Relaxed crystal structures

K3TeO4F (P-43m), relaxed in r2SCAN:
{"group": "P-43m", "cell": {"a": 5.661}, "sites": [["K", "3c", 0, 0.5, 0.5], ["Te", "1a", 0, 0, 0], ["O", "4e", 0.1856, 0.1856, 0.1856], ["F", "1b", 0.5, 0.5, 0.5]]}

K2TeOF4 (Cmcm), relaxed in r2SCAN:
{"group": "Cmcm", "cell": {"a": 6.255, "b": 13.478, "c": 6.64}, "sites": [["K", "4c", 0, 0.7537, 0.25], ["K", "4c", 0, 0.4386, 0.25], ["Te", "4c", 0, 0.1058, 0.25], ["O", "4c", 0, 0.2389, 0.25], ["F", "16h", 0.2403, 0.1108, 0.4652]]}

K2TeO3 (P-3), relaxed in r2SCAN:
{"group": "P-3", "cell": {"a": 6.293, "c": 7.039}, "sites": [["K", "1a", 0, 0, 0], ["K", "1b", 0, 0, 0.5], ["K", "2d", "1/3", "2/3", 0.6211], ["Te", "2d", "1/3", "2/3", 0.1416], ["O", "6g", 0.1059, 0.3792, 0.2633]]}

KF3 (R-3m), relaxed in r2SCAN:
{"group": "R-3m", "cell": {"a": 4.806, "c": 8.719}, "sites": [["K", "3a", 0, 0, 0], ["F", "3b", 0, 0, 0.5], ["F", "6c", 0, 0, 0.3034]]}

K2TeF6 (P-3), relaxed in r2SCAN:
{"group": "P-3", "cell": {"a": 6.129, "c": 4.498}, "sites": [["K", "2d", "1/3", "2/3", 0.7017], ["Te", "1a", 0, 0, 0], ["F", "6g", 0.3317, 0.2197, 0.7631]]}

KF7 (I-43m), relaxed in r2SCAN:
{"group": "I-43m", "cell": {"a": 9.979}, "sites": [["K", "8c", 0.8514, 0.8514, 0.8514], ["F", "8c", 0.1078, 0.1078, 0.1078], ["F", "24g", 0.1246, 0.1246, 0.3181], ["F", "24g", 0.1462, 0.1462, 0.4615]]}

KTeO2F (Cm), relaxed in r2SCAN:
{"group": "Cm", "cell": {"a": 6.587, "b": 6.367, "c": 4.661, "beta": 78.07}, "sites": [["K", "2a", 0.48, 0, 0.48], ["Te", "2a", -0.0476, 0, -0.1057], ["O", "4b", 0.1345, 0.2214, 0.8387], ["F", "2a", 0.9329, 0, 0.4687]]}

TeF4 (P212121), relaxed in r2SCAN:
{"group": "P2_12_12_1", "cell": {"a": 5.266, "b": 6.316, "c": 9.376}, "sites": [["Te", "4a", 0.1479, -0.0017, 0.3753], ["F", "4a", 0.0863, 0.2984, 0.251], ["F", "4a", 0.3475, 0.9642, 0.2134], ["F", "4a", 0.2907, 0.7403, 0.4397], ["F", "4a", 0.4408, 0.1351, 0.452]]}

TeOF2 (P41), relaxed in r2SCAN:
{"group": "P4_1", "cell": {"a": 5.352, "c": 8.591}, "sites": [["Te", "4a", 0.3641, 0.9828, 0.007], ["O", "4a", 0.2095, 0.074, 0.1994], ["F", "4a", 0.4517, 0.6945, 0.1307], ["F", "4a", 0.1581, 0.2842, 0.9306]]}

TeOF2 (Cmcm), relaxed in r2SCAN:
{"group": "Cmcm", "cell": {"a": 6.904, "b": 8.07, "c": 3.972}, "sites": [["Te", "4c", 0, 0.169, 0.25], ["O", "4c", 0, 0.9203, 0.25], ["F", "8g", 0.2151, 0.6301, 0.25]]}
